Relaxed surfaces of Co6GaB2 (Immm)

Miller indices refer to the conventional cell with roughly a = 6.7 Å, b = 6.9 Å, c = 7.5 Å. A slab's termination, or an adsorbate's site, needn't be the most stable one. Unless it was free, the lattice is the bulk crystal's, which may come from another functional.

A (111) slab (20 B, 60 Co and 10 Ga atoms, net moment 64.5 μB), relaxed in RPBE:
90
Lattice="9.732 0 0 4.7095 9.034 0 0 0 23.3989" pbc="T T F"
Ga 4.61 3.106 7.059
Ga 9.721 3.182 7.339
B 12.216 6.917 7.309
B 6.467 8.11 7.26
Co 7.094 3.471 7.426
Co 1.01 0.905 7.505
Co 5.904 1.103 7.531
Co 11.088 5.293 7.486
Co 3.45 0.355 7.595
Co 4.332 7.868 7.613
Co 3.778 5.341 7.713
Co 6.309 6.158 7.684
Co 10.211 7.697 7.716
Co 8.613 5.399 7.754
B 7.989 7.382 7.946
B 12.091 8.555 7.896
Co 8.309 1.293 8.148
Co 2.432 2.959 8.089
B 6.641 2.24 9.091
B 2.519 1.161 9.161
Co 5.797 4.134 9.282
Co 6.289 8.417 9.306
Co 12.058 6.717 9.363
Co 4.457 1.973 9.496
Co 8.29 3.629 9.561
Co 10.717 4.282 9.577
Ga 4.858 6.4 9.647
Ga 9.688 6.383 9.641
Co 6.456 0.178 9.679
Co 10.292 1.887 9.713
Co 8.685 8.482 9.771
Co 13.527 8.635 9.879
Co 7.351 6.091 10.043
B 2.522 2.653 10.131
Co 3.401 4.461 10.13
B 8.09 1.53 10.23
B 11.509 5.48 11.133
Co 6.446 2.574 11.15
B 7.416 4.336 11.244
Co 2.523 0.868 11.28
Co 10.748 7.389 11.524
Co 13.159 6.797 11.643
Co 5.919 7.51 11.607
Ga 5.023 0.59 11.699
Ga 9.889 0.59 11.699
Co 5.464 5.024 11.698
Co 9.29 5.189 11.701
Co 8.836 2.703 11.791
Co 11.328 3.416 11.756
Co 4.006 2.824 11.875
Co 7.522 0.311 12.119
B 7.339 5.877 12.155
Co 8.309 7.639 12.249
B 3.245 4.733 12.266
B 6.664 8.683 13.169
Co 11.354 5.752 13.269
B 12.233 7.56 13.268
Co 7.403 4.122 13.356
Co 1.227 1.578 13.52
Co 6.069 1.731 13.628
Co 3.589 1.001 13.719
Co 4.463 8.326 13.686
Ga 5.066 3.83 13.758
Ga 9.896 3.813 13.752
Co 4.037 5.931 13.822
Co 6.465 6.584 13.837
Co 10.298 8.24 13.903
Co 2.696 3.496 14.036
Co 8.466 1.796 14.093
Co 8.958 6.079 14.117
B 7.526 0.018 14.238
B 8.114 7.973 14.308
Co 12.323 7.254 15.309
Co 6.445 8.92 15.25
B 2.664 1.658 15.503
B 6.766 2.831 15.453
Co 6.142 4.814 15.645
Co 4.544 2.516 15.683
Co 8.445 4.055 15.715
Co 10.976 4.872 15.686
Co 6.595 0.824 15.804
Co 10.423 2.345 15.786
Co 4.141 0.077 15.868
Co 9.035 0.274 15.894
Co 3.666 4.92 15.913
Co 7.66 6.742 15.973
B 8.287 2.104 16.139
B 2.539 3.296 16.09
Ga 5.034 7.031 16.06
Ga 10.145 7.107 16.34

A (111) slab with O added as an adsorbate (20 B, 60 Co, 10 Ga and 1 O atoms, net moment 64.8 μB), relaxed in RPBE with the first 49 atoms held:
91
Lattice="9.732 0 0 4.7095 9.034 0 0 0 23.3989" pbc="T T F"
Ga 4.61 3.106 5.809
B 6.467 8.11 6.01
Ga 9.721 3.182 6.089
B 12.216 6.917 6.059
Co 7.094 3.471 6.176
Co 11.088 5.293 6.236
Co 3.45 0.355 6.345
Co 1.01 0.905 6.255
Co 5.904 1.103 6.281
Co 6.309 6.158 6.434
Co 4.332 7.868 6.363
Co 3.778 5.341 6.463
Co 8.613 5.399 6.504
Co 10.211 7.697 6.466
B 12.091 8.555 6.646
B 7.989 7.382 6.696
Co 2.432 2.959 6.839
Co 8.309 1.293 6.898
B 6.641 2.24 7.841
B 2.519 1.161 7.911
Co 5.797 4.134 8.032
Co 12.058 6.717 8.113
Co 6.289 8.417 8.056
Co 4.457 1.973 8.246
Co 8.29 3.629 8.311
Co 10.717 4.282 8.327
Co 6.456 0.178 8.429
Ga 4.858 6.4 8.397
Ga 9.688 6.383 8.391
Co 10.292 1.887 8.463
Co 8.685 8.482 8.521
Co 13.527 8.635 8.629
Co 7.351 6.091 8.793
B 2.522 2.653 8.881
Co 3.401 4.461 8.88
B 8.09 1.53 8.98
Co 6.446 2.574 9.9
B 11.509 5.48 9.883
Co 2.523 0.868 10.03
B 7.416 4.336 9.994
Co 10.748 7.389 10.274
Ga 5.023 0.59 10.449
Ga 9.889 0.59 10.449
Co 5.464 5.024 10.448
Co 13.159 6.797 10.393
Co 5.919 7.51 10.357
Co 8.836 2.703 10.541
Co 11.328 3.416 10.506
Co 9.29 5.189 10.451
Co 4.008 2.825 10.618
Co 7.527 0.326 10.886
B 7.341 5.878 10.904
B 3.244 4.736 11.01
Co 8.309 7.642 10.995
B 6.662 8.689 11.911
Co 11.355 5.757 12.018
B 12.233 7.571 12.018
Co 7.401 4.11 12.103
Co 1.218 1.584 12.268
Co 6.075 1.718 12.393
Co 4.451 8.335 12.446
Co 3.588 1.002 12.464
Ga 5.063 3.823 12.494
Ga 9.897 3.816 12.497
Co 4.045 5.931 12.564
Co 6.465 6.586 12.58
Co 10.306 8.237 12.653
Co 2.7 3.503 12.774
Co 8.455 1.825 12.928
Co 8.956 6.083 12.855
B 7.531 0.029 13.014
B 8.112 7.972 13.05
B 6.79 2.871 14.019
Co 12.319 7.217 14.047
Co 6.441 8.92 13.987
B 2.687 1.651 14.258
Co 4.543 2.523 14.422
Co 6.144 4.816 14.373
Co 10.993 4.867 14.428
Co 10.481 2.359 14.519
Co 8.454 4.058 14.453
Co 4.138 0.068 14.612
Co 6.524 0.788 14.583
Co 9.078 0.257 14.685
Co 3.683 4.92 14.662
Co 7.663 6.736 14.714
B 2.571 3.297 14.834
Ga 5.044 7.023 14.802
Ga 10.135 7.082 15.086
B 8.362 2.21 15.182
O 7.911 1.251 16.028

A (112) slab (16 B, 48 Co and 8 Ga atoms, net moment 64.9 μB), relaxed in r2SCAN:
72
Lattice="6.1 0 0 0.1809 9.57 0 0 0 25.8129" pbc="T T F"
Ga 2.034 9.188 7.171
Co 5.753 0.568 7.477
Co 3.505 1.157 7.702
Co 3.832 5.739 7.704
B 0.259 8.049 7.661
Co 4.3 8.295 7.659
B 5.093 2.509 7.754
Ga 1.507 4.9 8.176
Co 1.071 2.271 8.274
Co 3.365 3.387 8.438
Co 1.984 7.311 8.72
Co 5.76 6.479 8.793
Co 5.59 3.991 9.093
B 3.998 7.314 9.308
Co 5.91 8.798 9.415
Co 4.884 1.605 9.561
B 2.788 1.781 9.575
Co 3.331 9.237 9.861
Co 3.424 5.391 10.007
Co 1.087 1.011 10.371
B 3.879 3.236 10.4
Co 1.686 3.487 10.435
Co 1.136 5.889 10.572
B 2.857 7.325 10.636
Co 4.897 7.247 11.175
Ga 5.311 4.884 11.323
Co 1.193 8.228 11.275
Ga 5.144 0.153 11.487
Co 3.16 1.6 11.631
Co 5.608 2.586 11.717
B 1.536 2.566 12.216
Co 3.342 3.954 12.211
Co 2.65 6.391 12.408
Co 3.317 8.761 12.381
B 0.513 6.605 12.452
Co 1.033 0.655 12.906
Co 0.941 4.44 12.907
Co 4.938 5.904 13.432
B 1.643 8.06 13.361
Co 5.605 8.274 13.405
Co 4.732 1.141 13.602
B 0.438 2.529 13.597
Co 2.466 2.509 14.096
Co 4.915 3.495 14.181
Ga 2.93 4.942 14.326
Ga 2.763 0.212 14.49
Co 0.962 6.437 14.538
Co 3.358 7.418 14.638
B 5.398 7.341 15.177
Co 1.019 8.776 15.241
Co 0.288 1.609 15.378
B 4.196 1.859 15.413
Co 0.887 4.084 15.442
Co 4.831 9.275 15.806
Co 4.924 5.429 15.952
B 5.286 3.314 16.238
Co 3.191 3.49 16.252
Co 2.346 5.868 16.398
B 4.257 7.351 16.505
Co 2.484 1.104 16.72
Co 2.495 8.187 17.02
Co 0.171 7.354 17.092
Co 4.71 1.708 17.375
Co 0.903 2.824 17.538
Ga 0.467 0.195 17.637
B 2.981 2.586 18.058
Co 4.57 3.939 18.11
Co 4.423 8.926 18.109
Co 3.955 6.37 18.154
B 1.896 6.616 18.152
Co 2.321 4.527 18.336
Ga 0.122 5.477 18.641

A (110) slab (12 B, 36 Co and 6 Ga atoms, net moment 46.3 μB), relaxed in r2SCAN with the first 21 atoms held:
54
Lattice="6.1 0 0 -1.4097 5.9349 0 0 0 27.8764" pbc="T T F"
Co 0.435 4.477 11.297
Ga 6.01 0.071 11.794
Ga 2.255 3.039 11.794
Co 4.075 1.6 12.292
Co 0.33 2.243 12.787
Co 2.584 5.096 12.787
Co 1.872 0.274 13.243
Co 4.856 4.051 13.243
B 0.896 4.112 13.484
Co 2.601 2.765 14.126
Co 5.573 0.416 14.248
B 3.534 0.891 14.187
B 4.64 2.29 14.187
B -0.232 5.004 14.889
Co 0.202 2.908 15.131
Co 1.908 5.066 15.131
Co 1.744 0.939 15.587
Co 4.18 4.021 15.587
Co 4.099 1.581 16.082
Ga 5.919 0.143 16.579
Ga 2.164 3.11 16.579
Ga -1.19 5.761 6.799
Ga 2.34 2.972 7.011
Co 0.496 4.429 7.665
Co 0.349 1.986 8.026
Co 2.839 5.137 8.026
Co 2.633 1.019 8.467
Co 4.307 3.138 8.467
B 4.717 1.093 8.734
Co -1.094 5.685 9.273
B -0.148 3.8 9.423
B 0.959 5.201 9.423
Co 1.927 3.298 9.487
B 3.616 1.963 10.069
Co -0.343 2.026 10.341
Co 2.64 5.8 10.341
Co 1.921 0.981 10.787
Co 4.179 3.839 10.787
Co 0.223 4.645 17.055
Co 0.156 2.203 17.575
Co 2.583 5.274 17.575
Co 2.4 1.157 17.996
Co 4.119 3.332 17.996
B 4.534 1.238 18.247
B -0.247 3.873 18.885
B 0.865 5.28 18.885
Co -1.276 5.829 18.979
Co 1.799 3.399 19.174
B 3.412 2.124 19.655
Co 3.839 0.109 19.865
Co 5.471 2.174 19.865
Co 1.607 1.141 20.264
Co 3.951 4.107 20.264
Co 0.242 4.629 20.656

A (100) slab (16 B, 48 Co and 8 Ga atoms, net moment 64.3 μB), relaxed in r2SCAN:
72
Lattice="6.8493 0 0 0 7.5645 0 0 0 26.783" pbc="T T F"
Co 1.206 0 7.114
Co 5.643 0 7.114
Co 0 2.504 7.215
Co 0 5.06 7.215
Ga 3.425 3.782 7.889
Ga 3.425 0 8.189
B 0 0.912 8.426
Co 2.024 1.941 8.441
Co 4.825 1.941 8.441
B 1.017 3.782 8.422
B 5.832 3.782 8.422
Co 2.024 5.624 8.441
Co 4.825 5.624 8.441
B 0 6.653 8.426
Co 0 2.396 9.748
Co 0 5.168 9.748
Co 1.34 0 9.783
Co 5.509 0 9.783
Co 2.172 3.782 10.242
Co 4.678 3.782 10.242
Co 3.425 1.341 10.395
Co 3.425 6.224 10.395
Ga 0 0 11.741
Co 1.435 1.826 11.721
Co 5.415 1.826 11.721
B 3.425 2.889 11.694
Ga 0 3.782 11.728
B 3.425 4.675 11.694
Co 1.435 5.738 11.721
Co 5.415 5.738 11.721
B 2.43 0 11.752
B 4.42 0 11.752
Co 3.425 1.4 13.05
Co 2.119 3.782 13.076
Co 4.73 3.782 13.076
Co 3.425 6.165 13.05
Co 1.306 0 13.707
Co 5.543 0 13.707
Co 0 2.382 13.733
Co 0 5.182 13.733
B 0.995 3.782 15.031
Ga 3.425 3.782 15.042
B 5.854 3.782 15.031
Ga 3.425 0 15.055
B 0 0.893 15.089
Co 1.99 1.956 15.062
Co 4.859 1.956 15.062
Co 1.99 5.609 15.062
Co 4.859 5.609 15.062
B 0 6.672 15.089
Co 0 2.442 16.388
Co 0 5.123 16.388
Co 1.253 0 16.54
Co 5.596 0 16.54
Co 3.425 1.386 17.035
Co 2.084 3.782 17
Co 4.765 3.782 17
Co 3.425 6.179 17.035
Co 1.401 1.842 18.342
Co 5.449 1.842 18.342
Co 1.401 5.723 18.342
Co 5.449 5.723 18.342
B 2.407 0 18.361
B 4.442 0 18.361
B 3.425 2.87 18.357
B 3.425 4.694 18.357
Ga 0 3.782 18.594
Ga 0 0 18.894
Co 3.425 1.278 19.568
Co 3.425 6.287 19.568
Co 2.218 3.782 19.669
Co 4.631 3.782 19.669

A (121) slab (16 B, 48 Co and 8 Ga atoms, net moment 65 μB), relaxed in r2SCAN with the first 27 atoms held:
72
Lattice="6.1 0 0 -1.0259 10.0437 0 0 0 24.9956" pbc="T T F"
Co 2.473 9.085 10.343
B 5.204 0.532 10.421
Co 3.33 6.784 10.758
Co 3.435 4.109 11.003
Co 5.638 2.49 11.207
Ga 5.255 5.611 11.251
Co 4.872 8.732 11.295
Co 0.975 7.113 11.499
Co 1.08 4.438 11.744
B 0.232 0.647 12.081
Co 1.937 2.137 12.158
Co 0.894 9.494 12.226
Co 4.192 0.586 12.323
B 3.976 2.583 12.331
Ga 2.91 8.22 12.664
B 2.87 3.813 12.998
Co 2.654 5.811 13.006
Co 4.925 6.947 13.103
Co 4.909 4.26 13.17
B 0.513 5.75 13.248
Co 5.766 1.958 13.585
Co 4.844 9.328 13.83
Co 0.948 7.708 14.034
Ga 1.591 0.786 14.078
Co 1.207 3.906 14.122
Co 3.411 2.287 14.326
Co 2.489 9.657 14.571
Ga 5.169 7.802 7.008
Co 4.79 5.421 7.459
Co 1.034 6.444 7.499
B 5.224 3.478 7.59
Co 1.049 3.986 7.613
B 2.74 5.326 7.72
Ga 3.836 0.181 7.829
Co 1.739 1.384 7.951
Co 0.912 8.891 8.284
Co 3.417 3.538 8.413
Co 3.171 7.326 8.39
Co 5.552 1.825 8.674
Co 4.712 9.314 8.869
B 3.851 5.464 9.266
Co -0.521 6.96 9.336
Co 5.564 4.235 9.438
B 1.538 7.423 9.546
Co 1.704 5.424 9.569
Ga 1.503 2.962 9.821
Co 1.222 0.58 10.226
Co 3.522 1.641 10.17
B 0.439 8.64 10.215
B 1.618 5.88 14.862
Co -0.486 5.808 15.106
Co 3.297 7.277 15.063
B -0.748 7.791 15.104
Co 3.31 4.749 15.15
Ga 5.33 3.439 15.512
Co 5.147 0.983 15.749
B 4.265 9.008 15.761
Co 1.28 2.186 15.877
B 3.011 0.952 16.051
Co 0.275 9.417 16.076
Co 1.041 7.161 16.456
Co 1.27 4.587 16.632
Co 3.416 2.885 16.921
Co 2.67 9.177 16.939
Co 4.859 7.536 17.051
Co 5.117 5.014 17.402
Ga 2.965 6.128 17.516
B 4.104 1.088 17.612
Co 5.782 2.384 17.711
B 1.595 2.952 17.732
Co 2.043 1.006 17.829
Co 4.872 9.967 17.795

A (110) slab (12 B, 36 Co and 6 Ga atoms, net moment 45.9 μB), relaxed in r2SCAN with the first 22 atoms held:
54
Lattice="6.1 0 0 -1.4097 5.9349 0 0 0 28.3734" pbc="T T F"
Co 4.099 1.581 11.297
Ga 5.919 0.143 11.794
Ga 2.164 3.11 11.794
Co 0.23 4.639 12.292
Co 0.149 2.2 12.787
Co 2.585 5.282 12.787
Co 2.42 1.155 13.243
Co 4.126 3.313 13.243
B 4.561 1.216 13.484
Co -1.245 5.804 14.126
Co 1.728 3.455 14.248
B -0.311 3.93 14.187
B 0.794 5.329 14.187
B 3.432 2.108 14.889
Co 3.867 0.012 15.131
Co 5.572 2.17 15.131
Co 1.744 1.125 15.587
Co 3.999 3.978 15.587
Co 0.254 4.62 16.082
Ga 5.829 0.214 16.579
Ga 2.074 3.182 16.579
Co 3.894 1.743 17.076
Ga 6.031 0.055 7.018
Co 4.117 1.567 7.658
Co 0.421 2.207 8.076
Co 2.64 5.015 8.076
Co 1.885 0.194 8.476
Co 4.937 4.056 8.476
B 0.915 4.097 8.753
Co 2.562 2.796 9.202
B 3.489 0.919 9.437
B 4.602 2.328 9.437
Co 5.575 0.415 9.474
B -0.211 4.987 10.09
Co 0.188 2.897 10.371
Co 1.915 5.083 10.371
Co 1.734 0.953 10.775
Co 4.164 4.028 10.775
Co 0.151 2.382 17.578
Co 2.408 5.238 17.578
Co 1.683 0.416 18.008
Co 4.675 4.201 18.008
B 0.703 4.265 18.27
B 3.382 1.009 18.924
B 4.49 2.412 18.924
Co 2.383 2.938 18.98
Co 5.426 0.533 19.063
B -0.423 5.155 19.658
Co 0.014 3.107 19.885
Co 1.671 5.204 19.885
Co 1.559 1.139 20.288
Co 3.942 4.155 20.288
Co 3.848 1.78 20.695
Ga 5.597 0.398 21.493

A (211) slab (16 B, 48 Co and 8 Ga atoms, net moment 64.6 μB), relaxed in r2SCAN with the first 28 atoms held:
72
Lattice="6.1 0 0 0.8451 10.1696 0 0 0 24.9931" pbc="T T F"
Ga 2.164 7.247 10.396
Co 1.744 4.864 10.542
Co 4.099 5.664 10.677
B 1.177 2.886 10.806
Co 3.318 3.054 10.99
Co 4.01 0.551 11.186
B 6.049 0.16 11.463
Co 4.126 8.107 11.579
Co 6.249 6.91 11.7
Ga 5.919 4.628 11.792
Co 5.589 2.346 11.884
Co 1.612 1.149 12.006
B 5.789 9.096 12.121
Co 1.728 8.705 12.399
Co 2.42 6.202 12.594
B 4.561 6.37 12.779
Co 1.639 3.593 12.908
Co 3.994 4.392 13.043
Ga 3.574 2.01 13.189
Co 3.999 9.796 13.334
Co 5.509 0.426 13.469
B 3.432 7.818 13.598
Co 5.572 7.987 13.783
Co 6.265 5.484 13.978
B 2.204 5.093 14.256
Co 5.536 2.87 14.371
Co 1.559 1.673 14.493
Ga 2.074 9.561 14.585
Co 4.951 6.638 7.208
Ga 5.991 2.338 7.458
Co 4.019 3.88 7.495
B 0.882 6.698 7.46
Ga 4.213 9.357 7.527
Co 6.456 4.733 7.638
B 6.055 8.111 8.038
Co 6.455 10.127 7.959
Co 1.702 0.755 8.111
Co 2.016 8.295 8.133
Co 2.534 5.779 8.311
B 4.587 5.398 8.661
Co 3.988 1.652 8.834
Co 1.849 3.13 8.806
Co 4.234 7.622 9.213
B 3.455 4.211 9.369
Co 6.253 6.332 9.373
Co 5.505 3.68 9.629
Co 0.162 1.291 9.848
B 2.309 1.474 10.041
Co 6.266 8.919 10.057
Co 2.756 9.649 10.182
Co 1.72 7.281 14.696
Co 3.89 6.092 14.775
B 1.114 3.838 14.912
Co 3.167 3.488 15.269
Co 3.78 0.942 15.361
B 5.967 1.143 15.531
Co 3.914 8.515 15.624
Co 6.173 9.301 15.715
Ga 5.83 6.83 16.139
Co 5.248 4.498 16.17
Co 1.628 5.347 16.172
B 4.885 2.497 16.379
Co 0.9 2.733 16.556
Co 1.606 0.265 16.776
Co 1.626 8.096 17.044
Co 3.527 6.648 17.129
B 4.378 10.142 17.317
Co 5.359 0.808 17.383
Co 3.177 2.007 17.374
B 3.371 8.787 17.65
Ga 3.036 4.31 17.727
Co 5.328 8.491 17.784

A (031) slab (20 B, 60 Co and 10 Ga atoms, net moment 80.4 μB), relaxed in r2SCAN with the first 35 atoms held:
90
Lattice="6.6862 0 0 -3.3431 11.8523 0 0 0 25.5496" pbc="T T F"
Co -1.976 9.6 10.753
Co 1.976 9.6 10.753
Co 3.343 11.68 10.847
Co 2.024 4.283 10.987
Co 4.662 4.283 10.987
B 3.343 2.833 11.424
Co 0 7.891 11.381
B 3.343 5.89 11.551
Ga 0 1.979 11.682
B 0 9.92 11.812
B 3.343 1.126 11.94
Co 3.343 7.92 11.982
Co -1.319 11.527 12.377
Co 1.319 11.527 12.377
Co 0 4.13 12.517
Co -1.367 6.21 12.611
Co 1.367 6.21 12.611
Ga 3.343 10.21 12.775
Co 1.976 2.358 12.939
Co 4.71 2.358 12.939
Co 3.343 4.439 13.033
Co -1.319 8.894 13.172
Co 1.319 8.894 13.172
Co 0 0.649 13.567
B 0 7.443 13.61
B 0 10.501 13.737
Ga 3.343 6.59 13.868
B 0 2.678 13.998
B 0 5.736 14.125
Co 3.343 0.678 14.168
Co 1.319 4.285 14.563
Co 5.367 4.285 14.563
Co 3.343 8.74 14.702
Co -1.976 10.821 14.796
Co 1.976 10.821 14.796
Co 3.343 10.517 7.181
B 0 0.699 7.654
B 0 3.743 7.857
Co 1.239 2.225 8.067
Co 5.447 2.226 8.067
Ga 3.343 1.038 8.249
Co 3.343 6.699 8.192
Ga 0 10.03 8.235
Co -2.021 8.755 8.335
Co 2.021 8.755 8.335
Co 1.491 4.923 8.547
Co 5.195 4.923 8.546
Co -1.993 11.521 8.819
Co 1.993 11.521 8.82
Co 0 7.617 8.97
Co 3.343 3.359 9.067
B 3.343 10.049 9.244
B 0 1.288 9.405
B 3.343 5.302 9.667
Co 0 3.348 9.832
B 3.343 8.355 9.815
Co 2.031 6.889 10.235
Co 4.656 6.889 10.235
Co 0 11.35 10.329
Co 2.004 1.62 10.398
Co 4.682 1.62 10.397
Ga 0 5.614 10.514
Ga 3.343 2.951 15.003
Co -1.347 6.976 15.139
Co 1.347 6.976 15.139
Co 0 9.083 15.218
Co 1.304 1.682 15.324
Co 5.382 1.682 15.324
B 0 0.211 15.745
Co 3.343 5.217 15.713
B 0 3.278 15.862
B 3.343 7.268 16.139
B 3.343 10.367 16.311
Co 0 5.275 16.4
Co 3.343 0.984 16.605
Co -1.999 8.888 16.735
Co 1.998 8.889 16.735
Co 1.917 3.571 17.006
Co 4.77 3.571 17.006
Co -2.022 11.661 17.221
Co 2.022 11.661 17.221
Ga 0 7.562 17.276
Ga 0 10.395 17.315
Co 0 1.852 17.371
Co 2.089 6.307 17.482
Co 4.597 6.306 17.482
B 3.343 4.792 17.675
B 3.343 7.841 17.894
Co 3.343 9.884 18.377
Ga 0 4.073 18.45

A (101) slab (12 B, 36 Co and 6 Ga atoms, net moment 45.6 μB), relaxed in r2SCAN with the first 21 atoms held:
54
Lattice="6.1 0 0 2.2547 5.668 0 0 0 28.4589" pbc="T T F"
B 6.049 4.104 11.429
Co 7.712 5.232 11.414
Ga 1.319 0.895 12.02
Co 3.281 2.226 12.625
B 4.944 3.354 12.61
Co 6.983 3.151 13.044
Co 5.509 5.324 13.044
Co 5.404 1.244 13.321
Co 3.154 4.561 13.321
Co 1.575 1.069 14.447
B 3.716 1.306 14.525
B 2.587 2.97 14.525
Ga 7.329 4.972 14.525
Co 4.727 3.207 14.602
Co 6.999 3.032 15.729
Co 5.404 5.383 15.729
Co 5.42 1.125 16.005
Co 3.049 4.62 16.005
B 1.359 0.922 16.439
Co 3.022 2.05 16.424
Ga 4.984 3.381 17.03
Ga 6.109 4.144 6.949
B 1.269 0.861 7.647
Co 7.91 5.366 7.853
Co 3.278 0.629 8.13
Co 5.649 2.021 8.085
Co 1.796 2.813 8.13
Co 3.966 4.502 8.085
Ga 3.777 2.563 9.402
Co 6.191 4.2 9.44
B 4.996 0.505 9.548
B 2.316 4.456 9.548
Co 1.059 0.718 9.621
Co 3.336 0.599 10.719
Co 1.79 2.879 10.719
Co 5.484 2.133 10.987
Co 4.009 4.307 10.987
Co 6.98 4.735 17.634
B 0.266 0.181 17.652
Co 6.922 2.152 18.043
Co 4.558 5.637 18.043
Co 4.514 1.407 18.341
Co 2.976 3.674 18.341
Co 5.267 3.573 19.397
B 7.409 3.784 19.495
B 6.255 5.485 19.495
Ga 2.486 1.687 19.63
Co 0.091 0.062 19.684
Co 6.659 2.251 20.83
Co 4.553 5.356 20.83
Co 4.497 1.455 20.876
Co 3.014 3.64 20.876
Co 6.795 4.61 21.241
B 5.037 3.417 21.412

A (310) slab (20 B, 60 Co and 10 Ga atoms, net moment 80.9 μB), relaxed in r2SCAN:
90
Lattice="7.5645 0 0 -3.7823 10.8041 0 0 0 24.6168" pbc="T T F"
B 3.913 0.016 7.515
Ga 3.608 2.332 7.524
Co -0.027 4.608 7.565
Co 5.535 1.025 7.831
Ga 0.09 2.12 7.85
Co 2.434 5.735 7.905
Co 5.038 5.735 7.892
Co 1.982 0.548 8.044
Co 3.638 7.93 7.959
Co -0.765 9.166 7.978
Co 0.198 7.045 8.152
Co 1.62 9.44 8.31
B -2.601 9.449 8.406
Co 5.611 3.456 8.468
Co 1.895 3.504 8.608
B 3.744 4.438 8.822
Co 3.548 10.7 8.85
B -0.906 5.563 9.076
B 0.886 5.416 9.168
B 3.759 6.34 9.423
Co -1.97 7.446 9.46
Co 3.876 0.457 9.569
Co 1.969 7.341 9.72
Co -0.086 3.777 10.046
Co 6.181 1.644 10.079
Co 1.308 1.669 10.069
Co 3.786 2.846 10.249
Ga 0.007 8.71 10.155
Ga 3.758 8.741 10.235
Co 2.388 5.032 10.415
Co 5.172 5.066 10.354
Co -1.943 10.165 10.373
Co 1.935 10.1 10.718
Co -0.045 6.295 10.819
B -0.004 0.248 10.979
B 2.882 1.227 11.272
B 4.671 1.233 11.326
Co 3.8 6.859 11.613
B -0.01 2.143 11.652
Co 1.83 3.082 11.91
Co 5.724 3.116 11.892
Co 1.374 8.086 12.064
Co -1.403 8.168 12.087
Co -0.081 10.316 12.132
Ga 0 4.444 12.308
Ga 3.782 4.444 12.308
Co 1.403 0.72 12.53
Co 3.863 9.376 12.485
Co 6.191 0.802 12.553
Co -1.83 5.806 12.707
Co 1.84 5.772 12.725
Co 3.765 2.029 13.004
B 0.01 6.745 12.965
B 2.893 7.655 13.29
B 4.683 7.661 13.345
B 0.004 8.64 13.638
Co 0.045 2.594 13.797
Co 1.847 9.593 13.899
Co 5.177 3.856 14.202
Co -1.839 9.527 14.244
Co 2.392 3.822 14.263
Ga 3.806 0.147 14.382
Co 3.779 6.042 14.368
Ga -0.007 0.179 14.462
Co -1.308 7.219 14.548
Co 1.383 7.245 14.537
Co 0.086 5.111 14.571
Co 5.596 1.547 14.896
Co 3.688 8.431 15.048
Co 1.97 1.442 15.157
B 3.805 2.548 15.194
B -0.886 3.473 15.448
B 0.906 3.326 15.541
B 3.821 4.45 15.795
Co 0.234 8.993 15.766
Co 5.67 5.384 16.009
Co 1.954 5.432 16.149
B -1.181 10.244 16.211
Co 2.162 10.252 16.306
Co -0.198 1.843 16.465
Co -1.982 8.341 16.573
Co -3.018 10.526 16.638
Co 3.926 0.959 16.658
Co 2.526 3.153 16.725
Co 5.131 3.153 16.712
Ga -0.09 6.768 16.767
Co 2.029 7.863 16.785
Co 0.027 4.28 17.052
Ga 3.956 6.556 17.093
B 3.651 8.873 17.102

A (011) slab (12 B, 36 Co and 6 Ga atoms, net moment 46.3 μB), relaxed in r2SCAN with the first 24 atoms held:
54
Lattice="6.1 0 0 -2.4356 5.5927 0 0 0 28.8206" pbc="T T F"
Co -0.499 2.69 11.281
Co 0.999 4.976 11.281
B 1.54 2.988 11.656
Co -1.356 4.885 12.087
Ga 5.255 0.554 12.254
Co 3.33 1.815 12.422
B 0.434 3.712 12.853
Co 0.975 1.724 13.228
Co 2.473 4.01 13.228
Co -1.228 3.224 13.87
Co 0.218 5.431 13.87
B -1.922 5.256 14.048
Co 4.925 0.77 14.528
Ga 2.91 2.09 14.793
Co 0.894 3.411 15.059
B -0.794 4.517 15.538
Co 0.948 0.956 15.716
Co 3.166 4.342 15.716
Co 3.346 0.17 16.359
Co 4.844 2.457 16.359
B 5.385 0.468 16.733
Co 2.489 2.366 17.165
Ga 0.565 3.627 17.332
Co -1.36 4.888 17.499
Ga 1.43 3.06 6.93
Co 3.453 1.734 7.095
Co -0.54 4.351 7.436
B 5.176 0.605 7.911
Co 1.043 0.946 8.175
Co 3.214 4.259 8.175
Co 3.43 0.157 8.816
Co 4.89 2.385 8.816
B 2.748 2.196 8.981
Co 1.084 3.287 9.355
Ga -0.943 4.615 9.75
Co 5.578 0.342 9.982
B 3.878 1.456 10.47
Co 1.738 1.287 10.644
Co 3.179 3.485 10.644
B 4.27 1.199 17.914
Co 0.214 1.481 18.321
Co 2.392 4.805 18.321
Co 2.607 0.678 18.916
Co 4.083 2.931 18.916
B 1.947 2.721 19.102
Co 0.198 3.867 19.577
Ga -1.806 5.18 20.059
Co 4.738 0.892 20.196
B 3.06 1.992 20.609
Co 1.035 1.857 20.755
Co 2.375 3.902 20.755
Co -1.277 3.002 21.244
Co 0.402 5.565 21.244
B 0.61 3.597 21.575
